Relaxed structures from a DFT study of the etch step (*O)2SiCl2 + HCl(g) + H2O(g) → (*O)SiCl3 + *OH + H2O(g) (HCl breaking the Si-O back bond, with H2O as the proton's relay; once the site has reacted with 1 HCl) on amorphous SiO2 with 4.1 OH per nm²

They can include metastable forms, forms that only their symmetry keeps from distorting, and reference structures, such as a clean host or a free molecule. Many lattices were held, and may come from another functional. Learned potentials proposed many of the starting structures, and made any amorphous part.

A slab (3 Cl, 13 H, 59 O and 29 Si atoms), relaxed in r2SCAN+rVV10 with the first 34 atoms held:
104
Lattice="12.0481 0 0 -0.1842 12.0409 0 0 0 27.5" pbc="T T F"
H 6.495 8.504 6
H 1.397 2.37 6.221
H 5.891 4.253 6.189
H 11.44 11.547 6.235
O 0.269 11.591 6.618
O 0.771 2.226 6.933
O 8.161 3.645 7.092
H 10.633 4.226 7.212
Si 6.606 3.958 7.436
Si 6.571 8.685 7.449
Si 0.771 0.764 7.654
O 7.192 10.182 7.743
H 2.94 4.14 7.884
Si 9.444 3.98 8.027
O 5.941 2.668 8.148
O 7.549 7.546 8.092
O 5.076 8.57 8.086
O 2.237 0.405 8.21
O 6.488 5.182 8.481
O 9.145 0.083 8.704
O 11.695 0.874 8.784
O 9.067 5.368 8.81
O 3.884 10.753 8.875
O 9.703 2.679 8.951
Si 7.654 6.183 8.968
Si 7.948 10.878 9
Si 3.326 0.06 9.347
Si 10.2 1.178 9.301
Si 4.285 9.267 9.312
O 8.806 9.659 9.647
O 2.968 8.441 9.835
O 6.863 11.426 10.101
O 5.329 9.28 10.562
O 2.308 11.819 10.685
Si 2.942 4.27 9.351
O 2.971 5.868 9.494
Si 5.345 2.521 9.648
O 4.483 1.149 9.66
O 4.311 3.703 10.001
O 1.709 3.581 10.186
O 7.347 6.467 10.527
Si 2.869 7.022 10.592
O 6.584 2.678 10.678
O 10.266 1.043 10.906
Si 9.272 9.526 11.196
O 1.456 6.792 11.352
O 10.823 9.896 11.383
O 4.173 7.038 11.571
Si 1.287 3.25 11.731
Si 7.15 11.533 11.71
O 11.724 3.056 11.815
O 9.014 8.042 11.754
O 9.046 3.151 11.91
Si 7.689 7.135 11.949
Si 4.99 8.414 11.921
Si 10.371 2.195 12.045
Si 7.526 2.548 11.99
O 7.771 0.967 12.145
O 8.386 10.56 12.063
Si 2.059 0.277 12.151
O 2.049 1.901 12.244
O 0.363 11.788 12.31
O 6.441 8.025 12.502
O 1.696 4.526 12.67
Si 11.655 10.409 12.661
O 5.958 11.179 12.749
Si 1.222 6.079 12.794
O 4.01 9.242 12.896
O 8.007 6.046 13.088
O 0.618 9.221 13.061
O 6.747 3.096 13.298
O 11.736 6.137 13.342
O 2.795 11.609 13.28
O 10.39 1.48 13.498
O 2.043 7.05 13.827
H 7.199 3.705 13.913
O 10.683 10.859 13.896
Si 3.446 10.294 13.988
Si 1.296 8.426 14.315
H 6.535 1.506 14.352
Si 6.091 11.281 14.398
Si 10.807 0.318 14.529
Si 8.23 6.276 14.683
O 6.652 0.717 14.909
Si 11.315 6.558 14.88
O 9.733 6.833 14.923
O 2.361 9.489 14.914
O 4.647 10.781 14.941
O 7.189 10.216 14.975
H 8.082 10.568 15.076
O 0.163 0.798 15.185
O 8.023 4.751 15.24
H 7.179 8.215 15.245
O 0.087 7.923 15.28
O 7.17 7.254 15.39
O 9.648 0.185 15.685
H 0.549 0.278 15.895
H 11.426 4.529 15.852
O 11.767 5.423 15.942
H 7.834 4.611 16.171
Si 9.529 0.648 17.222
Cl 9.674 2.674 17.357
Cl 7.788 0.027 18.004
Cl 10.879 11.881 18.285

A slab (3 Cl, 13 H, 59 O and 29 Si atoms), relaxed in r2SCAN+rVV10 with the first 34 atoms held:
104
Lattice="12.0481 0 0 -0.1842 12.0409 0 0 0 27.5" pbc="T T F"
H 6.495 8.504 6
H 1.397 2.37 6.221
H 5.891 4.253 6.189
H 11.44 11.547 6.235
O 0.269 11.591 6.618
O 0.771 2.226 6.933
O 8.161 3.645 7.092
H 10.633 4.226 7.212
Si 6.606 3.958 7.436
Si 6.571 8.685 7.449
Si 0.771 0.764 7.654
O 7.192 10.182 7.743
H 2.94 4.14 7.884
Si 9.444 3.98 8.027
O 5.941 2.668 8.148
O 7.549 7.546 8.092
O 5.076 8.57 8.086
O 2.237 0.405 8.21
O 6.488 5.182 8.481
O 9.145 0.083 8.704
O 11.695 0.874 8.784
O 9.067 5.368 8.81
O 3.884 10.753 8.875
O 9.703 2.679 8.951
Si 7.654 6.183 8.968
Si 7.948 10.878 9
Si 3.326 0.06 9.347
Si 10.2 1.178 9.301
Si 4.285 9.267 9.312
O 8.806 9.659 9.647
O 2.968 8.441 9.835
O 6.863 11.426 10.101
O 5.329 9.28 10.562
O 2.308 11.819 10.685
Si 2.945 4.269 9.351
O 2.97 5.867 9.495
Si 5.346 2.52 9.648
O 4.483 1.149 9.66
O 4.314 3.704 10.001
O 1.712 3.581 10.188
O 7.343 6.471 10.525
Si 2.872 7.022 10.591
O 6.584 2.674 10.679
O 10.269 1.043 10.906
Si 9.27 9.523 11.196
O 1.457 6.795 11.354
O 10.821 9.892 11.383
O 4.174 7.037 11.572
Si 1.285 3.247 11.731
Si 7.15 11.529 11.711
O 11.724 3.059 11.809
O 9.014 8.038 11.754
O 9.046 3.147 11.91
Si 7.687 7.133 11.95
Si 4.991 8.413 11.921
Si 10.372 2.195 12.046
Si 7.526 2.544 11.992
O 7.773 0.962 12.145
O 8.384 10.555 12.064
Si 2.058 0.274 12.152
O 2.045 1.898 12.246
O 0.364 11.781 12.31
O 6.441 8.025 12.504
O 1.696 4.525 12.672
Si 11.65 10.406 12.662
Si 1.222 6.079 12.79
O 5.957 11.174 12.751
O 4.005 9.238 12.894
O 8.003 6.038 13.08
O 0.611 9.211 13.059
O 6.746 3.091 13.299
O 2.795 11.607 13.281
O 11.743 6.137 13.353
O 10.401 1.475 13.494
O 2.043 7.041 13.835
H 7.221 3.665 13.934
O 10.682 10.856 13.898
Si 3.447 10.292 13.987
H 6.517 1.509 14.346
Si 1.294 8.423 14.312
Si 6.091 11.281 14.4
Si 10.815 0.318 14.529
Si 8.238 6.231 14.678
O 6.637 0.722 14.905
Si 11.298 6.554 14.883
O 9.723 6.832 14.936
O 2.359 9.485 14.911
O 4.646 10.776 14.941
O 7.188 10.222 14.984
H 8.079 10.579 15.097
O 0.182 0.778 15.177
O 8.058 4.691 15.184
O 0.093 7.912 15.285
H 7.167 8.145 15.253
O 7.158 7.185 15.391
O 9.66 0.199 15.691
H 0.563 0.248 15.883
O 11.574 5.355 15.939
H 8.321 4.408 16.064
H 0.425 5.069 16.117
Si 9.559 0.698 17.22
Cl 9.835 2.71 17.323
Cl 7.784 0.185 18.002
Cl 10.858 11.86 18.303

A slab (3 Cl, 13 H, 59 O and 29 Si atoms), relaxed in r2SCAN+rVV10 with the first 34 atoms held:
104
Lattice="12.0481 0 0 -0.1842 12.0409 0 0 0 27.5" pbc="T T F"
H 6.495 8.504 6
H 1.397 2.37 6.221
H 5.891 4.253 6.189
H 11.44 11.547 6.235
O 0.269 11.591 6.618
O 0.771 2.226 6.933
O 8.161 3.645 7.092
H 10.633 4.226 7.212
Si 6.606 3.958 7.436
Si 6.571 8.685 7.449
Si 0.771 0.764 7.654
O 7.192 10.182 7.743
H 2.94 4.14 7.884
Si 9.444 3.98 8.027
O 5.941 2.668 8.148
O 7.549 7.546 8.092
O 5.076 8.57 8.086
O 2.237 0.405 8.21
O 6.488 5.182 8.481
O 9.145 0.083 8.704
O 11.695 0.874 8.784
O 9.067 5.368 8.81
O 3.884 10.753 8.875
O 9.703 2.679 8.951
Si 7.654 6.183 8.968
Si 7.948 10.878 9
Si 3.326 0.06 9.347
Si 10.2 1.178 9.301
Si 4.285 9.267 9.312
O 8.806 9.659 9.647
O 2.968 8.441 9.835
O 6.863 11.426 10.101
O 5.329 9.28 10.562
O 2.308 11.819 10.685
Si 2.945 4.268 9.352
O 2.962 5.864 9.5
Si 5.346 2.521 9.647
O 4.48 1.151 9.663
O 4.316 3.706 10.001
O 1.72 3.559 10.188
O 7.348 6.467 10.527
Si 2.866 7.023 10.596
O 6.586 2.676 10.674
O 10.268 1.043 10.907
Si 9.273 9.528 11.197
O 1.453 6.791 11.355
O 10.825 9.898 11.391
O 4.172 7.039 11.572
Si 1.284 3.246 11.731
Si 7.151 11.533 11.711
O 11.722 3.056 11.813
O 9.015 8.044 11.753
O 9.044 3.154 11.908
Si 7.69 7.136 11.949
Si 4.99 8.415 11.922
Si 10.366 2.196 12.045
Si 7.524 2.55 11.99
O 7.771 0.969 12.145
O 8.386 10.561 12.061
Si 2.062 0.263 12.152
O 2.027 1.891 12.278
O 0.366 11.782 12.333
O 6.441 8.024 12.501
O 1.695 4.521 12.668
Si 11.643 10.406 12.682
Si 1.219 6.078 12.798
O 5.959 11.179 12.75
O 4.009 9.246 12.892
O 8.01 6.048 13.087
O 0.6 9.215 13.087
O 6.739 3.106 13.289
O 11.737 6.131 13.349
O 2.796 11.608 13.288
O 10.394 1.488 13.5
O 2.044 7.046 13.827
H 7.191 3.706 13.913
O 10.663 10.874 13.897
Si 3.448 10.287 13.998
H 6.517 1.517 14.341
Si 1.295 8.417 14.331
Si 6.092 11.289 14.401
Si 10.815 0.328 14.545
Si 8.226 6.272 14.685
O 6.638 0.732 14.901
H 0.792 1.289 14.856
Si 11.316 6.536 14.893
O 9.734 6.808 14.939
O 2.37 9.473 14.917
O 4.652 10.779 14.942
O 7.202 10.24 14.979
H 8.079 10.617 15.131
O 8 4.746 15.232
O 0.154 0.716 15.288
O 0.096 7.894 15.297
H 7.197 8.221 15.253
O 7.172 7.259 15.386
O 9.686 0.204 15.721
O 11.765 5.385 15.938
H 11.253 4.573 15.998
H 7.822 4.593 16.163
Si 9.562 0.701 17.252
Cl 9.731 2.738 17.318
Cl 7.769 0.162 17.983
Cl 10.839 11.942 18.388

A slab (3 Cl, 13 H, 59 O and 29 Si atoms), relaxed in r2SCAN+rVV10 with the first 34 atoms held:
104
Lattice="12.0481 0 0 -0.1842 12.0409 0 0 0 27.5" pbc="T T F"
H 6.495 8.504 6
H 1.397 2.37 6.221
H 5.891 4.253 6.189
H 11.44 11.547 6.235
O 0.269 11.591 6.618
O 0.771 2.226 6.933
O 8.161 3.645 7.092
H 10.633 4.226 7.212
Si 6.606 3.958 7.436
Si 6.571 8.685 7.449
Si 0.771 0.764 7.654
O 7.192 10.182 7.743
H 2.94 4.14 7.884
Si 9.444 3.98 8.027
O 5.941 2.668 8.148
O 7.549 7.546 8.092
O 5.076 8.57 8.086
O 2.237 0.405 8.21
O 6.488 5.182 8.481
O 9.145 0.083 8.704
O 11.695 0.874 8.784
O 9.067 5.368 8.81
O 3.884 10.753 8.875
O 9.703 2.679 8.951
Si 7.654 6.183 8.968
Si 7.948 10.878 9
Si 3.326 0.06 9.347
Si 10.2 1.178 9.301
Si 4.285 9.267 9.312
O 8.806 9.659 9.647
O 2.968 8.441 9.835
O 6.863 11.426 10.101
O 5.329 9.28 10.562
O 2.308 11.819 10.685
Si 2.944 4.269 9.351
O 2.97 5.867 9.495
Si 5.346 2.52 9.648
O 4.483 1.149 9.66
O 4.314 3.704 10.001
O 1.711 3.582 10.189
O 7.343 6.471 10.525
Si 2.872 7.022 10.591
O 6.584 2.675 10.68
O 10.268 1.042 10.906
Si 9.27 9.523 11.196
O 1.458 6.795 11.353
O 10.822 9.892 11.383
O 4.174 7.037 11.571
Si 1.285 3.247 11.732
Si 7.149 11.529 11.711
O 11.724 3.058 11.81
O 9.015 8.039 11.754
O 9.046 3.147 11.911
Si 7.687 7.133 11.95
Si 4.991 8.413 11.921
Si 10.372 2.194 12.046
Si 7.526 2.544 11.993
O 7.772 0.962 12.146
O 8.384 10.555 12.064
Si 2.058 0.274 12.152
O 2.046 1.898 12.247
O 0.364 11.781 12.311
O 6.441 8.025 12.504
O 1.695 4.524 12.673
Si 11.651 10.405 12.662
Si 1.222 6.079 12.79
O 5.957 11.174 12.751
O 4.006 9.237 12.895
O 8.003 6.038 13.079
O 0.613 9.21 13.058
O 6.746 3.092 13.299
O 2.795 11.607 13.28
O 11.743 6.138 13.351
O 10.401 1.473 13.494
O 2.044 7.04 13.835
H 7.221 3.667 13.933
O 10.682 10.853 13.897
Si 3.447 10.292 13.987
H 6.517 1.51 14.348
Si 1.295 8.423 14.311
Si 6.09 11.282 14.401
Si 10.813 0.315 14.529
Si 8.237 6.233 14.678
O 6.638 0.723 14.907
Si 11.299 6.554 14.882
O 9.724 6.831 14.936
O 2.36 9.484 14.911
O 4.646 10.777 14.942
O 7.189 10.225 14.985
H 8.075 10.588 15.111
O 0.178 0.775 15.182
O 8.054 4.695 15.186
H 7.171 8.151 15.249
O 0.093 7.912 15.284
O 7.159 7.191 15.388
O 9.655 0.195 15.689
H 0.548 0.251 15.899
O 11.575 5.354 15.937
H 8.328 4.41 16.062
H 0.427 5.072 16.116
Si 9.556 0.686 17.221
Cl 9.804 2.701 17.337
Cl 7.792 0.143 18.009
Cl 10.873 11.861 18.29

A slab (3 Cl, 13 H, 59 O and 29 Si atoms), relaxed in r2SCAN+rVV10 with the first 34 atoms held:
104
Lattice="12.0481 0 0 -0.1842 12.0409 0 0 0 27.5" pbc="T T F"
H 6.495 8.504 6
H 1.397 2.37 6.221
H 5.891 4.253 6.189
H 11.44 11.547 6.235
O 0.269 11.591 6.618
O 0.771 2.226 6.933
O 8.161 3.645 7.092
H 10.633 4.226 7.212
Si 6.606 3.958 7.436
Si 6.571 8.685 7.449
Si 0.771 0.764 7.654
O 7.192 10.182 7.743
H 2.94 4.14 7.884
Si 9.444 3.98 8.027
O 5.941 2.668 8.148
O 7.549 7.546 8.092
O 5.076 8.57 8.086
O 2.237 0.405 8.21
O 6.488 5.182 8.481
O 9.145 0.083 8.704
O 11.695 0.874 8.784
O 9.067 5.368 8.81
O 3.884 10.753 8.875
O 9.703 2.679 8.951
Si 7.654 6.183 8.968
Si 7.948 10.878 9
Si 3.326 0.06 9.347
Si 10.2 1.178 9.301
Si 4.285 9.267 9.312
O 8.806 9.659 9.647
O 2.968 8.441 9.835
O 6.863 11.426 10.101
O 5.329 9.28 10.562
O 2.308 11.819 10.685
Si 2.941 4.267 9.352
O 2.964 5.865 9.497
Si 5.344 2.521 9.647
O 4.482 1.149 9.66
O 4.31 3.703 10.001
O 1.708 3.573 10.187
O 7.349 6.469 10.528
Si 2.871 7.022 10.592
O 6.584 2.678 10.673
O 10.266 1.044 10.907
Si 9.272 9.527 11.197
O 1.457 6.794 11.355
O 10.824 9.89 11.385
O 4.174 7.037 11.57
Si 1.282 3.243 11.73
Si 7.15 11.533 11.711
O 11.721 3.053 11.821
O 9.013 8.044 11.758
O 9.041 3.153 11.907
Si 4.99 8.414 11.922
Si 10.363 2.196 12.047
Si 7.521 2.55 11.988
Si 7.689 7.134 11.953
O 7.766 0.969 12.144
O 8.39 10.565 12.061
Si 2.059 0.268 12.154
O 2.039 1.895 12.258
O 0.363 11.781 12.306
O 6.439 8.022 12.506
O 1.694 4.52 12.67
Si 11.654 10.405 12.665
O 5.959 11.172 12.748
Si 1.221 6.075 12.791
O 4.006 9.239 12.893
O 8.012 6.044 13.087
O 0.614 9.212 13.063
O 6.73 3.105 13.285
O 11.738 6.134 13.344
O 2.797 11.604 13.279
O 10.374 1.481 13.5
O 2.039 7.036 13.838
H 7.196 3.674 13.931
O 10.682 10.856 13.897
Si 3.447 10.29 13.992
H 6.486 1.528 14.318
Si 1.299 8.425 14.315
Si 6.086 11.295 14.397
Si 10.795 0.31 14.529
Si 8.241 6.225 14.687
O 6.605 0.748 14.886
Si 11.334 6.535 14.888
O 2.372 9.472 14.914
O 4.651 10.773 14.94
O 9.751 6.744 14.971
O 7.205 10.264 14.989
H 8.075 10.655 15.14
O 0.18 0.642 15.213
O 7.994 4.695 15.198
H 7.224 8.183 15.241
O 0.095 7.912 15.288
H 0.417 1.561 15.364
O 7.2 7.225 15.394
O 9.632 0.189 15.683
O 11.742 5.341 15.914
H 8.278 4.398 16.067
H 0.488 5.461 16.439
Si 9.545 0.727 17.204
Cl 9.997 2.72 17.21
Cl 7.701 0.432 17.941
Cl 10.706 11.81 18.37

A slab (3 Cl, 13 H, 59 O and 29 Si atoms), relaxed in r2SCAN+rVV10 with the first 34 atoms held:
104
Lattice="12.0481 0 0 -0.1842 12.0409 0 0 0 27.5" pbc="T T F"
H 6.495 8.504 6
H 1.397 2.37 6.221
H 5.891 4.253 6.189
H 11.44 11.547 6.236
O 0.269 11.59 6.618
O 0.771 2.226 6.933
O 8.161 3.645 7.092
H 10.634 4.226 7.212
Si 6.606 3.958 7.436
Si 6.571 8.685 7.449
Si 0.771 0.764 7.654
O 7.192 10.182 7.744
H 2.94 4.14 7.884
Si 9.444 3.98 8.027
O 5.941 2.668 8.148
O 7.549 7.546 8.092
O 5.076 8.57 8.086
O 2.237 0.405 8.21
O 6.488 5.182 8.481
O 9.145 0.083 8.704
O 11.695 0.874 8.784
O 9.067 5.368 8.81
O 3.884 10.753 8.875
O 9.703 2.679 8.951
Si 7.654 6.183 8.968
Si 7.948 10.878 9
Si 3.326 0.06 9.346
Si 10.2 1.178 9.301
Si 4.285 9.267 9.312
O 8.806 9.659 9.647
O 2.968 8.441 9.835
O 6.863 11.426 10.101
O 5.329 9.28 10.562
O 2.308 11.819 10.685
Si 2.943 4.269 9.352
O 2.968 5.867 9.494
Si 5.346 2.521 9.649
O 4.483 1.149 9.661
O 4.312 3.703 10.002
O 1.711 3.581 10.189
O 7.344 6.47 10.526
Si 2.872 7.022 10.591
O 6.584 2.677 10.68
O 10.268 1.043 10.906
Si 9.271 9.524 11.195
O 1.458 6.795 11.354
O 10.825 9.89 11.38
O 4.174 7.036 11.571
Si 1.285 3.246 11.733
Si 7.151 11.53 11.711
O 11.724 3.056 11.815
O 9.013 8.041 11.755
O 9.047 3.146 11.915
Si 4.99 8.413 11.92
Si 10.372 2.192 12.049
Si 7.526 2.546 11.993
Si 7.687 7.134 11.95
O 7.77 0.964 12.146
O 8.388 10.559 12.062
Si 2.059 0.274 12.152
O 2.047 1.898 12.247
O 0.365 11.779 12.311
O 6.44 8.026 12.504
O 1.697 4.523 12.673
Si 11.654 10.402 12.659
O 5.959 11.172 12.75
Si 1.225 6.078 12.791
O 4.005 9.238 12.894
O 8.001 6.042 13.084
O 0.619 9.21 13.055
O 6.744 3.094 13.299
O 2.797 11.608 13.28
O 11.747 6.136 13.354
O 10.398 1.467 13.495
O 2.048 7.039 13.836
H 7.214 3.675 13.93
O 10.686 10.846 13.896
Si 3.448 10.293 13.986
H 6.524 1.505 14.35
Si 1.3 8.423 14.31
Si 6.093 11.278 14.399
Si 10.812 0.308 14.53
Si 8.237 6.247 14.681
O 6.643 0.718 14.908
Si 11.301 6.557 14.883
O 9.727 6.84 14.932
O 2.362 9.485 14.912
O 4.649 10.774 14.941
O 7.193 10.22 14.979
H 8.08 10.582 15.101
O 0.174 0.77 15.186
O 8.047 4.712 15.198
H 7.181 8.173 15.245
O 0.098 7.915 15.282
O 7.166 7.213 15.39
O 9.65 0.179 15.685
H 0.548 0.241 15.896
O 11.573 5.361 15.943
H 8.3 4.437 16.083
H 0.423 5.077 16.125
Si 9.54 0.648 17.222
Cl 9.747 2.665 17.363
Cl 7.787 0.059 18.003
Cl 10.873 11.84 18.282

A slab (3 Cl, 13 H, 59 O and 29 Si atoms), relaxed in r2SCAN+rVV10 with the first 34 atoms held:
104
Lattice="12.0481 0 0 -0.1842 12.0409 0 0 0 27.5" pbc="T T F"
H 6.495 8.504 6
H 1.397 2.37 6.221
H 5.891 4.253 6.189
H 11.44 11.547 6.235
O 0.269 11.591 6.618
O 0.771 2.226 6.933
O 8.161 3.645 7.092
H 10.633 4.226 7.212
Si 6.606 3.958 7.436
Si 6.571 8.685 7.449
Si 0.771 0.764 7.654
O 7.192 10.182 7.743
H 2.94 4.14 7.884
Si 9.444 3.98 8.027
O 5.941 2.668 8.148
O 7.549 7.546 8.092
O 5.076 8.57 8.086
O 2.237 0.405 8.21
O 6.488 5.182 8.481
O 9.145 0.083 8.704
O 11.695 0.874 8.784
O 9.067 5.368 8.81
O 3.884 10.753 8.875
O 9.703 2.679 8.951
Si 7.654 6.183 8.968
Si 7.948 10.878 9
Si 3.326 0.06 9.347
Si 10.2 1.178 9.301
Si 4.285 9.267 9.312
O 8.806 9.659 9.647
O 2.968 8.441 9.835
O 6.863 11.426 10.101
O 5.329 9.28 10.562
O 2.308 11.819 10.685
Si 2.945 4.27 9.35
O 2.966 5.868 9.493
O 4.482 1.151 9.659
Si 5.347 2.521 9.651
O 4.316 3.707 9.999
O 1.715 3.581 10.188
O 7.337 6.47 10.523
Si 2.868 7.022 10.59
O 6.575 2.673 10.695
O 10.272 1.045 10.906
Si 9.265 9.52 11.198
O 1.454 6.797 11.353
O 10.811 9.9 11.399
O 4.17 7.035 11.57
Si 1.287 3.249 11.73
Si 7.146 11.53 11.708
O 11.724 3.067 11.802
O 9.011 8.033 11.751
O 9.044 3.15 11.903
Si 7.683 7.128 11.947
Si 4.989 8.41 11.919
Si 10.374 2.203 12.041
Si 7.528 2.538 12.001
O 7.786 0.957 12.14
O 8.367 10.54 12.071
Si 2.059 0.273 12.154
O 2.044 1.899 12.246
O 0.364 11.782 12.317
O 6.437 8.019 12.504
O 1.697 4.527 12.673
Si 11.638 10.418 12.68
O 5.945 11.185 12.739
Si 1.223 6.081 12.791
O 4.007 9.236 12.895
O 7.998 6.029 13.072
O 0.59 9.218 13.083
O 6.77 3.062 13.33
O 2.799 11.605 13.279
O 11.747 6.136 13.359
O 10.406 1.494 13.493
O 2.044 7.047 13.831
O 10.664 10.884 13.907
H 7.258 3.638 13.953
Si 3.447 10.291 13.988
Si 1.294 8.425 14.32
H 6.621 1.419 14.432
Si 6.109 11.211 14.387
Si 10.825 0.351 14.543
Si 8.252 6.218 14.669
H 8.094 10.299 14.82
O 6.755 0.606 14.947
Si 11.289 6.563 14.882
O 9.718 6.878 14.907
O 2.364 9.483 14.915
O 7.16 10.068 14.892
O 4.653 10.766 14.942
O 0.215 0.787 15.152
O 8.15 4.672 15.17
H 7.098 8.079 15.237
O 0.104 7.901 15.301
O 7.144 7.123 15.401
O 9.691 0.259 15.711
O 11.512 5.356 15.942
H 0.486 0.419 15.999
H 8.539 4.377 15.998
H 0.352 5.05 16.136
Si 9.342 0.549 17.245
Cl 8.445 2.353 17.493
Cl 7.948 11.155 17.969
Cl 11.071 0.561 18.329
